Relaxed structures from a DFT study of MoOI3 adsorbed on Mo(110) precovered with 8.0 O per nm²

They can include metastable forms and reference structures, such as a clean host or a free molecule. Learned potentials proposed many of the starting structures, and made any amorphous part.

A slab (I3Mo65O10), relaxed in rev-vdW-DF2 with the first 32 atoms held:
78
Lattice="10.9074 0 0 -3.6358 10.2836 0 0 0 22.5" pbc="T T F"
Mo 0 0 6
Mo 2.727 0 6
Mo 5.454 0 6
Mo 8.181 0 6
Mo -0.909 2.571 6
Mo 1.818 2.571 6
Mo 4.545 2.571 6
Mo 7.272 2.571 6
Mo -1.818 5.142 6
Mo 0.909 5.142 6
Mo 3.636 5.142 6
Mo 6.363 5.142 6
Mo -2.727 7.713 6
Mo 0 7.713 6
Mo 2.727 7.713 6
Mo 5.454 7.713 6
Mo 0.909 1.285 8.226
Mo 3.636 1.285 8.226
Mo 6.363 1.285 8.226
Mo 9.089 1.285 8.226
Mo 0 3.856 8.226
Mo 2.727 3.856 8.226
Mo 5.454 3.856 8.226
Mo 8.181 3.856 8.226
Mo -0.909 6.427 8.226
Mo 1.818 6.427 8.226
Mo 4.545 6.427 8.226
Mo 7.272 6.427 8.226
Mo -1.818 8.998 8.226
Mo 0.909 8.998 8.226
Mo 3.636 8.998 8.226
Mo 6.363 8.998 8.226
Mo 0.896 5.133 10.443
Mo 6.351 5.124 10.414
Mo 2.749 7.695 10.422
Mo 1.826 2.558 10.484
Mo 4.568 2.573 10.485
Mo 7.304 2.573 10.488
Mo 9.995 2.562 10.473
Mo -1.813 5.138 10.463
Mo 3.623 5.144 10.454
Mo -2.721 7.708 10.467
Mo 0.026 7.702 10.486
Mo 5.451 7.703 10.451
Mo -3.583 10.256 10.479
Mo -0.857 10.257 10.48
Mo 1.867 10.262 10.496
Mo 4.588 10.282 10.469
Mo 7.19 6.355 12.55
Mo 4.435 6.45 12.607
Mo 3.803 1.216 12.711
Mo 1.015 1.267 12.66
Mo 6.489 1.275 12.73
Mo -0.017 3.776 12.708
Mo 2.726 3.764 12.654
Mo 5.421 3.833 12.697
Mo 1.725 6.224 12.689
Mo -0.979 6.353 12.662
Mo 1.16 8.883 12.714
Mo 6.578 8.966 12.715
Mo 3.927 9.082 12.673
Mo 9.27 1.248 12.772
Mo 8.168 3.813 12.753
Mo -1.632 9.039 12.8
O 2.817 7.663 13.665
O 5.112 0.276 13.881
O 7.808 0.341 13.926
O 2.329 0.43 13.889
O 1.344 2.88 13.869
O 4.037 2.912 13.883
O 6.739 2.908 13.912
O 0.36 5.429 13.896
O 9.496 2.882 13.956
O 8.503 5.589 13.978
Mo 8.033 7.542 14.598
I 5.577 6.027 15.184
I -0.303 8.23 15.374
I 6.798 9.827 15.469

A slab (I3Mo65O10), relaxed in rev-vdW-DF2 with the first 32 atoms held:
78
Lattice="10.9074 0 0 -3.6358 10.2836 0 0 0 22.5" pbc="T T F"
Mo 0 0 6
Mo 2.727 0 6
Mo 5.454 0 6
Mo 8.181 0 6
Mo -0.909 2.571 6
Mo 1.818 2.571 6
Mo 4.545 2.571 6
Mo 7.272 2.571 6
Mo -1.818 5.142 6
Mo 0.909 5.142 6
Mo 3.636 5.142 6
Mo 6.363 5.142 6
Mo -2.727 7.713 6
Mo 0 7.713 6
Mo 2.727 7.713 6
Mo 5.454 7.713 6
Mo 0.909 1.285 8.226
Mo 3.636 1.285 8.226
Mo 6.363 1.285 8.226
Mo 9.089 1.285 8.226
Mo 0 3.856 8.226
Mo 2.727 3.856 8.226
Mo 5.454 3.856 8.226
Mo 8.181 3.856 8.226
Mo -0.909 6.427 8.226
Mo 1.818 6.427 8.226
Mo 4.545 6.427 8.226
Mo 7.272 6.427 8.226
Mo -1.818 8.998 8.226
Mo 0.909 8.998 8.226
Mo 3.636 8.998 8.226
Mo 6.363 8.998 8.226
Mo -0.886 2.549 10.438
Mo 0.913 5.135 10.441
Mo 0.018 7.715 10.428
Mo 2.749 7.729 10.418
Mo 5.444 0.014 10.455
Mo 1.829 2.553 10.456
Mo 4.549 2.572 10.472
Mo 7.274 2.576 10.453
Mo -1.786 5.112 10.47
Mo 3.652 5.124 10.466
Mo 6.393 5.125 10.505
Mo -2.7 7.679 10.487
Mo 5.488 7.67 10.49
Mo -3.603 10.248 10.487
Mo -0.881 10.261 10.478
Mo 4.557 10.28 10.486
Mo 1.872 6.511 12.529
Mo 9.137 1.174 12.647
Mo -0.783 6.301 12.637
Mo 3.738 8.995 12.642
Mo 0.923 1.186 12.697
Mo 3.651 1.333 12.737
Mo 6.414 1.28 12.699
Mo 0.025 3.716 12.671
Mo 8.285 3.711 12.684
Mo 5.519 3.842 12.74
Mo 2.773 3.912 12.676
Mo -1.658 8.842 12.714
Mo 6.456 8.86 12.724
Mo 0.999 8.994 12.741
Mo 7.397 6.315 12.819
Mo 4.59 6.411 12.756
O 2.3 0.228 13.848
O 10.412 0.238 13.857
O 7.736 0.312 13.857
O 5.024 0.388 13.879
O 6.854 2.884 13.899
O 4.031 2.97 13.905
O 7.812 8.003 13.914
O 4.97 8.063 13.907
O 2.972 5.548 13.993
O 5.908 5.485 13.952
Mo 0.927 5.335 14.555
I 9.039 5.271 15.132
I 0.901 2.698 15.318
I 1.136 7.976 15.412

A slab (I3Mo65O10), relaxed in rev-vdW-DF2 with the first 32 atoms held:
78
Lattice="10.9074 0 0 -3.6358 10.2836 0 0 0 22.5" pbc="T T F"
Mo 0 0 6
Mo 2.727 0 6
Mo 5.454 0 6
Mo 8.181 0 6
Mo -0.909 2.571 6
Mo 1.818 2.571 6
Mo 4.545 2.571 6
Mo 7.272 2.571 6
Mo -1.818 5.142 6
Mo 0.909 5.142 6
Mo 3.636 5.142 6
Mo 6.363 5.142 6
Mo -2.727 7.713 6
Mo 0 7.713 6
Mo 2.727 7.713 6
Mo 5.454 7.713 6
Mo 0.909 1.285 8.226
Mo 3.636 1.285 8.226
Mo 6.363 1.285 8.226
Mo 9.089 1.285 8.226
Mo 0 3.856 8.226
Mo 2.727 3.856 8.226
Mo 5.454 3.856 8.226
Mo 8.181 3.856 8.226
Mo -0.909 6.427 8.226
Mo 1.818 6.427 8.226
Mo 4.545 6.427 8.226
Mo 7.272 6.427 8.226
Mo -1.818 8.998 8.226
Mo 0.909 8.998 8.226
Mo 3.636 8.998 8.226
Mo 6.363 8.998 8.226
Mo 2.75 0.005 10.433
Mo -1.811 5.144 10.446
Mo 6.364 5.129 10.437
Mo -2.685 7.687 10.439
Mo 7.308 2.547 10.487
Mo -0.906 2.572 10.467
Mo 1.81 2.573 10.474
Mo 4.552 2.573 10.476
Mo 0.913 5.134 10.455
Mo 3.637 5.135 10.459
Mo 0.009 7.719 10.458
Mo 2.761 7.679 10.498
Mo 5.489 7.668 10.466
Mo 4.581 10.244 10.485
Mo -3.618 10.263 10.453
Mo 1.846 10.264 10.498
Mo 0.983 1.312 12.619
Mo 5.448 3.723 12.628
Mo 8.138 3.758 12.639
Mo 6.507 8.897 12.637
Mo 6.439 1.148 12.727
Mo 3.743 1.275 12.71
Mo -0.066 3.878 12.723
Mo 2.686 3.858 12.747
Mo 7.346 6.332 12.669
Mo 1.901 6.423 12.664
Mo -0.794 6.456 12.697
Mo 3.837 8.871 12.742
Mo 1.022 8.978 12.724
Mo -1.727 9.09 12.663
Mo 9.21 1.119 12.763
Mo 4.658 6.318 12.776
O 6.771 2.846 13.848
O 9.463 2.785 13.837
O 7.776 0.219 13.919
O 5.025 0.323 13.926
O 2.254 0.42 13.855
O 1.264 2.921 13.876
O 4.051 2.922 13.894
O 3.156 5.486 13.907
O 2.36 8.024 13.878
O -0.553 8.138 14.005
Mo -2.438 7.415 14.634
I 6.104 5.909 15.252
I -0.575 5.438 15.416
I 6.88 9.554 15.378

A slab (I3Mo65O10), relaxed in rev-vdW-DF2 with the first 32 atoms held:
78
Lattice="10.9074 0 0 -3.6358 10.2836 0 0 0 22.5" pbc="T T F"
Mo 0 0 6
Mo 2.727 0 6
Mo 5.454 0 6
Mo 8.181 0 6
Mo -0.909 2.571 6
Mo 1.818 2.571 6
Mo 4.545 2.571 6
Mo 7.272 2.571 6
Mo -1.818 5.142 6
Mo 0.909 5.142 6
Mo 3.636 5.142 6
Mo 6.363 5.142 6
Mo -2.727 7.713 6
Mo 0 7.713 6
Mo 2.727 7.713 6
Mo 5.454 7.713 6
Mo 0.909 1.285 8.226
Mo 3.636 1.285 8.226
Mo 6.363 1.285 8.226
Mo 9.089 1.285 8.226
Mo 0 3.856 8.226
Mo 2.727 3.856 8.226
Mo 5.454 3.856 8.226
Mo 8.181 3.856 8.226
Mo -0.909 6.427 8.226
Mo 1.818 6.427 8.226
Mo 4.545 6.427 8.226
Mo 7.272 6.427 8.226
Mo -1.818 8.998 8.226
Mo 0.909 8.998 8.226
Mo 3.636 8.998 8.226
Mo 6.363 8.998 8.226
Mo 8.165 0.029 10.437
Mo 0.893 5.139 10.432
Mo 2.741 7.701 10.446
Mo 5.433 7.755 10.447
Mo 2.719 0.002 10.454
Mo 5.437 0.004 10.474
Mo 1.829 2.554 10.455
Mo 4.521 2.584 10.486
Mo 7.23 2.591 10.482
Mo 9.986 2.576 10.482
Mo 3.595 5.156 10.465
Mo 6.339 5.173 10.476
Mo 9.055 5.173 10.481
Mo -0.008 7.728 10.463
Mo 8.16 7.729 10.485
Mo -3.623 10.281 10.457
Mo -0.082 3.839 12.639
Mo 4.421 6.52 12.649
Mo 0.953 9.001 12.585
Mo 0.889 1.298 12.7
Mo 3.64 1.289 12.74
Mo 6.374 1.359 12.748
Mo 9.068 1.38 12.656
Mo 2.565 3.85 12.724
Mo 5.335 3.938 12.724
Mo 8.041 3.941 12.701
Mo -0.982 6.391 12.694
Mo 1.689 6.365 12.674
Mo -1.788 8.981 12.735
Mo 3.627 9.122 12.694
Mo 6.312 9.146 12.651
Mo 7.098 6.515 12.797
O -0.442 2.243 13.864
O 2.289 2.258 13.91
O 5.001 2.341 13.897
O 7.801 2.309 13.887
O -1.394 4.73 13.854
O 6.732 4.825 13.918
O -2.29 7.349 13.892
O -0.311 9.88 13.873
O -3.149 9.953 13.869
O 3.125 5.464 13.979
Mo 3.014 7.53 14.613
I 5.734 7.609 15.163
I 0.473 6.859 15.325
I 2.903 10.165 15.387

A slab (I3Mo65O10), relaxed in rev-vdW-DF2 with the first 32 atoms held:
78
Lattice="10.9074 0 0 -3.6358 10.2836 0 0 0 22.5" pbc="T T F"
Mo 0 0 6
Mo 2.727 0 6
Mo 5.454 0 6
Mo 8.181 0 6
Mo -0.909 2.571 6
Mo 1.818 2.571 6
Mo 4.545 2.571 6
Mo 7.272 2.571 6
Mo -1.818 5.142 6
Mo 0.909 5.142 6
Mo 3.636 5.142 6
Mo 6.363 5.142 6
Mo -2.727 7.713 6
Mo 0 7.713 6
Mo 2.727 7.713 6
Mo 5.454 7.713 6
Mo 0.909 1.285 8.226
Mo 3.636 1.285 8.226
Mo 6.363 1.285 8.226
Mo 9.089 1.285 8.226
Mo 0 3.856 8.226
Mo 2.727 3.856 8.226
Mo 5.454 3.856 8.226
Mo 8.181 3.856 8.226
Mo -0.909 6.427 8.226
Mo 1.818 6.427 8.226
Mo 4.545 6.427 8.226
Mo 7.272 6.427 8.226
Mo -1.818 8.998 8.226
Mo 0.909 8.998 8.226
Mo 3.636 8.998 8.226
Mo 6.363 8.998 8.226
Mo 2.751 0.001 10.448
Mo 9.085 5.132 10.447
Mo 0.01 7.708 10.408
Mo 5.491 7.694 10.448
Mo -0.879 2.553 10.486
Mo 1.833 2.568 10.473
Mo 4.547 2.559 10.488
Mo 7.28 2.561 10.478
Mo 0.929 5.136 10.456
Mo 3.65 5.145 10.473
Mo 6.362 5.129 10.454
Mo -2.701 7.695 10.468
Mo 2.735 7.698 10.457
Mo 4.572 10.249 10.484
Mo -3.595 10.271 10.502
Mo 1.845 10.254 10.476
Mo 0.017 3.734 12.647
Mo -0.921 6.296 12.648
Mo 1.774 6.423 12.613
Mo -1.631 8.955 12.634
Mo 3.871 8.99 12.646
Mo 9.203 1.229 12.708
Mo 3.766 1.278 12.657
Mo 6.492 1.275 12.733
Mo 2.7 3.833 12.741
Mo 5.486 3.775 12.707
Mo 8.217 3.784 12.73
Mo 7.221 6.332 12.7
Mo 4.507 6.419 12.667
Mo 1.023 8.979 12.658
Mo 1.062 1.186 12.846
Mo 6.519 8.906 12.794
O 5.086 0.275 13.841
O 3.087 5.529 13.836
O 7.793 0.271 13.894
O 10.475 0.321 13.905
O 1.315 2.91 13.93
O 4.041 2.877 13.896
O 6.813 2.885 13.934
O 9.543 2.879 13.898
O 5.795 5.456 13.857
O 8.576 5.556 14.042
Mo -2.27 7.578 14.622
I 0.483 6.963 15.178
I -1.48 10.253 15.301
I 6.147 8.044 15.625

A slab (Mo64O9), relaxed in rev-vdW-DF2 with the first 32 atoms held:
73
Lattice="10.9074 0 0 -3.6358 10.2836 0 0 0 22.5" pbc="T T F"
Mo 0 0 6
Mo 2.727 0 6
Mo 5.454 0 6
Mo 8.181 0 6
Mo -0.909 2.571 6
Mo 1.818 2.571 6
Mo 4.545 2.571 6
Mo 7.272 2.571 6
Mo -1.818 5.142 6
Mo 0.909 5.142 6
Mo 3.636 5.142 6
Mo 6.363 5.142 6
Mo -2.727 7.713 6
Mo 0 7.713 6
Mo 2.727 7.713 6
Mo 5.454 7.713 6
Mo 0.909 1.285 8.226
Mo 3.636 1.285 8.226
Mo 6.363 1.285 8.226
Mo 9.089 1.285 8.226
Mo 0 3.856 8.226
Mo 2.727 3.856 8.226
Mo 5.454 3.856 8.226
Mo 8.181 3.856 8.226
Mo -0.909 6.427 8.226
Mo 1.818 6.427 8.226
Mo 4.545 6.427 8.226
Mo 7.272 6.427 8.226
Mo -1.818 8.998 8.226
Mo 0.909 8.998 8.226
Mo 3.636 8.998 8.226
Mo 6.363 8.998 8.226
Mo -0.889 2.567 10.445
Mo 1.851 2.566 10.45
Mo 0.912 5.14 10.428
Mo 3.651 5.112 10.449
Mo 2.737 7.695 10.445
Mo 4.561 2.559 10.463
Mo 7.273 2.576 10.473
Mo -1.797 5.132 10.454
Mo 6.384 5.122 10.478
Mo -2.698 7.692 10.482
Mo 0.016 7.696 10.453
Mo 5.473 7.684 10.503
Mo -3.602 10.275 10.503
Mo -0.883 10.269 10.478
Mo 1.813 10.281 10.473
Mo 4.551 10.279 10.491
Mo 0.008 3.79 12.572
Mo 2.689 3.883 12.588
Mo -0.785 6.34 12.614
Mo 1.883 6.442 12.571
Mo 0.877 1.242 12.691
Mo 9.112 1.19 12.676
Mo 6.378 1.275 12.727
Mo 8.246 3.723 12.663
Mo 7.436 6.3 12.723
Mo 4.575 6.473 12.691
Mo -1.642 8.886 12.723
Mo 6.498 8.902 12.743
Mo 1.055 8.98 12.664
Mo 3.734 9.01 12.676
Mo 3.604 1.304 12.755
Mo 5.426 3.881 12.755
O 2.223 0.275 13.861
O 4.959 0.27 13.875
O 7.717 0.329 13.894
O 10.43 0.299 13.887
O 6.851 2.948 13.875
O 3.924 3.01 13.876
O 5.938 5.526 13.862
O 7.878 7.927 13.878
O 5.012 8.063 13.888
